Relaxed surfaces of TaCuZnTe4 (I222)

Miller indices refer to the conventional cell with roughly a = 5.9 Å, b = 6.1 Å, c = 11.4 Å. A slab's termination, or an adsorbate's site, needn't be the most stable one. Unless it was free, the lattice is the bulk crystal's, which may come from another functional.

A (001) slab (3 Cu, 3 Ta, 12 Te and 3 Zn atoms), relaxed in r2SCAN+rVV10:
21
Lattice="5.8177 0 0 0 6.015 0 0 0 30.129" pbc="T T F"
Te 4.322 1.485 7.451
Te 1.496 4.53 7.451
Ta 0 0 9.018
Cu 2.909 0 9.04
Zn 0 3.007 9.038
Te 1.48 1.472 10.623
Te 4.338 4.543 10.623
Te 4.397 1.529 13.476
Te 1.421 4.486 13.476
Zn 2.909 0 15.064
Cu 0 3.007 15.064
Ta 2.909 3.007 15.064
Te 1.421 1.529 16.653
Te 4.397 4.486 16.653
Te 4.338 1.472 19.506
Te 1.48 4.543 19.506
Ta 0 0 21.111
Cu 2.909 0 21.089
Zn 0 3.007 21.091
Te 1.496 1.485 22.678
Te 4.322 4.53 22.678
